Relaxed structures from a DFT study of these cases:
- a Si dangling bond (backed by two Si and one O) with added Cl near the interface of Al2O3 on Si(001)
- a Si dangling bond (backed by two Si and one O) near the interface of Al2O3 on Si(001)

They can include metastable forms and reference structures, such as a clean host or a free molecule. Learned potentials proposed many of the starting structures, and made any amorphous part.

A periodic cell (Al54ClH3O93Si104), relaxed in HSE06:
255
Lattice="10.8885 0 0 0 10.8885 0 0.0498 0.3116 31.9149" pbc="T T T"
O 4.052 7.133 0.098
Si 8.37 2.581 0.514
Si 0.265 5.347 0.485
Si 5.121 5.966 0.52
Si 6.028 10.433 0.477
Si 10.678 0.448 0.646
Si 7.756 8.783 0.647
Si 2.561 3.262 0.714
Si 3.061 8.297 0.692
Si 6.864 1.362 1.823
Si 9.61 4.155 1.833
Si 1.417 6.992 1.794
Si 6.817 7.002 1.841
Si 1.385 1.604 1.929
Si 9.5 9.72 1.893
Si 4.099 4.421 1.997
Si 4.325 9.716 1.982
Si 5.509 2.868 3.129
Si 8.243 5.609 3.124
Si 2.85 0.215 3.19
Si 0.044 8.334 3.16
Si 8.207 0.171 3.338
Si 0.006 2.885 3.335
Si 2.703 5.707 3.333
Si 5.548 8.303 3.363
Si 6.874 4.243 4.51
Si 9.571 6.977 4.548
Si 1.434 9.715 4.517
Si 4.158 1.573 4.585
Si 1.386 4.277 4.649
Si 9.562 1.524 4.683
Si 4.119 7.003 4.676
Si 6.887 9.674 4.696
Si 0.083 0.15 5.946
Si 5.512 5.589 5.927
Si 5.494 0.19 5.974
Si 2.78 2.905 5.961
Si 8.194 2.921 5.969
Si 0.026 5.643 5.972
Si 8.256 8.309 5.995
Si 2.757 8.385 5.969
Si 1.423 1.524 7.319
Si 6.856 1.548 7.342
Si 4.152 4.256 7.308
Si 9.565 4.272 7.332
Si 6.86 6.949 7.321
Si 1.411 7.002 7.326
Si 4.124 9.719 7.337
Si 9.621 9.691 7.324
Si 2.766 0.171 8.701
Si 8.249 0.171 8.671
Si 0.044 2.886 8.672
Si 5.489 2.91 8.688
Si 2.795 5.624 8.661
Si 8.218 5.616 8.704
Si 5.497 8.333 8.671
Si 0.068 8.353 8.701
Si 4.134 1.537 10.028
Si 1.422 4.256 10.01
Si 9.582 7.005 10.039
Si 6.884 9.691 10.023
Si 9.584 1.528 10.073
Si 6.86 4.253 10.057
Si 4.151 6.967 10.053
Si 1.409 9.701 10.083
Si 5.538 0.199 11.35
Si 2.759 2.874 11.376
Si 8.189 2.878 11.426
Si 0.063 5.634 11.351
Si 5.549 5.635 11.43
Si 2.778 8.318 11.409
Si 8.227 8.342 11.425
Si 0.044 0.163 11.462
Si 4.181 4.197 12.685
Si 9.557 4.31 12.689
Si 4.202 9.709 12.662
Si 1.419 1.541 12.799
Si 6.843 1.504 12.826
Si 1.399 6.951 12.766
Si 6.919 6.985 12.842
Si 9.537 9.703 12.838
Si 10.852 2.957 14.043
Si 2.837 5.537 13.996
Si 10.897 8.295 14.148
Si 5.544 8.44 14.092
Si 2.878 11.019 14.051
Si 5.467 2.883 14.164
Si 8.292 5.586 14.211
Si 8.161 0.163 14.259
Si 1.451 4.206 15.343
Si 4.174 6.979 15.251
Si 1.466 9.687 15.346
Si 9.51 1.668 15.504
Si 6.86 4.205 15.534
Si 4.112 1.499 15.562
Si 9.614 6.962 15.661
Si 6.778 9.706 15.706
Si 0.479 0.616 16.382
Si 2.157 2.304 16.562
Si 5.717 5.914 16.638
Si 2.696 8.147 16.603
Si 0.532 5.822 16.735
Si 7.992 8.12 17.005
Si 5.608 0.455 17.099
Si 7.979 2.726 17.052
O 1.58 7.037 17.108
O 6.87 6.932 17.254
O 6.982 1.392 17.506
H 0.159 0.322 17.807
H 4.947 5.358 17.767
O 3.608 8.703 17.797
O 2.152 2.373 18.221
O 0.455 5.059 18.175
O 8.541 8.77 18.363
O 8.338 3.332 18.477
O 5.203 0.395 18.73
Al 1.603 0.862 19.282
Al 1.003 3.64 19.265
O 1.479 10.042 19.276
Al 7.03 0.875 19.427
Al 3.74 8.247 19.456
O 8.785 0.588 19.608
O 5.432 7.581 19.642
O 0.332 2.044 19.7
O 2.435 4.66 19.668
O 5.338 4.716 19.832
Al 1.137 6.054 19.759
O 7.915 5.568 19.884
Al 8.652 9.597 19.929
O 2.241 7.475 19.986
Al 6.253 6.113 20.095
O 10.687 7.222 20.091
Al 7.703 3.74 20.171
O 6.602 2.303 20.311
O 6.922 10.133 20.293
Al 4.424 0.227 20.423
Al 0.856 8.786 20.353
O 2.876 1.063 20.511
O 0.14 4.72 20.516
Al 3.863 4.421 20.622
Al 9.835 1.55 20.653
Al 9.157 6.553 20.729
O 4.286 9.413 20.669
O 10.169 9.62 20.808
Al 6.018 8.717 20.958
O 8.1 8.06 21.077
O 9.1 3.083 21.197
O 4.118 3.011 21.654
O 6.139 6.57 21.829
O 5.272 0.719 21.898
Al 2.712 1.967 22.038
O 3.426 5.496 22.048
O 10.6 0.89 22.07
Al 5.858 2.496 22.08
O 6.955 4.031 22.065
O 1.371 9.191 22.121
Al 10.523 4.359 22.164
O 1.483 3.24 22.253
O 9.113 5.633 22.269
Al 10.62 9.992 22.526
O 6.212 9.12 22.718
Al 4.687 6.442 22.791
O 7.39 1.649 22.915
Al 8.208 8.396 22.877
Al 6.687 10.914 22.89
Al 8.348 3.103 22.991
Al 2.196 4.656 23.019
Al 7.241 5.541 23.122
O 0.74 5.608 23.06
O 9.998 8.275 23.19
O 8.355 10.174 23.222
O 2.085 0.974 23.331
O 3.991 7.936 23.26
Al 2.435 8.733 23.404
O 10.093 3.111 23.492
Al 0.339 1.68 23.621
O 5.338 2.741 23.972
O 5.5 5.535 24.022
Al 10.907 6.967 23.962
O 7.65 7.129 23.976
O 7.98 4.326 24.336
Al 4.982 9.179 24.25
O 10.699 10.799 24.265
O 2.987 4.043 24.44
O 5.783 10.809 24.49
O 1.477 7.827 24.592
O 3.235 9.806 24.6
Al 4.741 4.184 24.748
Al 9.081 10.457 24.829
Al 2.207 0.418 25.072
Al 5.122 1.412 25.063
O 1.03 1.962 25.393
O 10.263 6.139 25.371
O 3.489 1.532 25.614
Al 8.87 5.082 25.613
O 5.655 8.266 25.643
Al 7.356 7.673 25.659
O 8.521 9.03 25.692
Al 2.308 3.105 25.91
O 8.532 0.588 26.177
Al 1.957 8.355 26.247
O 1.489 10.155 26.426
O 4.491 4.373 26.522
O 1.807 4.882 26.503
O 7.714 6.101 26.465
O 5.886 2.019 26.555
O 3.415 7.359 26.834
O 9.869 4.276 26.879
Al 0.298 5.689 26.939
Al 7.35 1.361 27.181
Al 3.287 5.6 27.159
O 0.74 7.478 27.203
Al 8.22 9.747 27.348
Al 5.129 8.069 27.418
O 2.846 2.807 27.656
Al 4.709 2.839 27.665
O 7.218 8.29 27.651
Al 0.44 10.871 27.688
O 9.95 9.734 27.922
Al 9.688 2.985 28.002
O 7.981 2.637 28.173
Al 7.576 6.607 28.182
O 7.055 10.874 28.214
O 10.591 1.503 28.327
O 5.648 6.541 28.31
O 4.671 9.385 28.397
Al 10.614 8.145 28.491
O 9.357 6.962 28.628
O 4.466 1.313 28.776
O 0.517 5.337 28.794
Al 2.731 1.616 28.933
O 5.603 3.766 28.946
O 1.798 11.008 28.916
O 3.268 5.251 28.999
Al 5.453 10.723 29.101
O 7.943 5.214 29.284
Al 5.005 5.373 29.434
Al 7.278 3.622 29.501
Al 9.75 5.449 29.611
O 9.929 3.527 29.688
Al 1.777 4.5 29.656
O 1.612 2.714 29.903
O 0.599 8.605 29.856
Al 10.843 2.033 30.116
Al 1.431 9.973 30.326
O 5.758 10.863 30.824
O 0.389 0.424 31.02
O 7.537 3.174 31.135
O 5.535 5.565 31.052
O 10.273 6.033 31.173
H 8.243 8.707 31.19
Cl 3.989 2.531 31.462
O 2.617 9.645 31.491
O 1.644 4.659 31.645
O 9.758 1.965 31.856
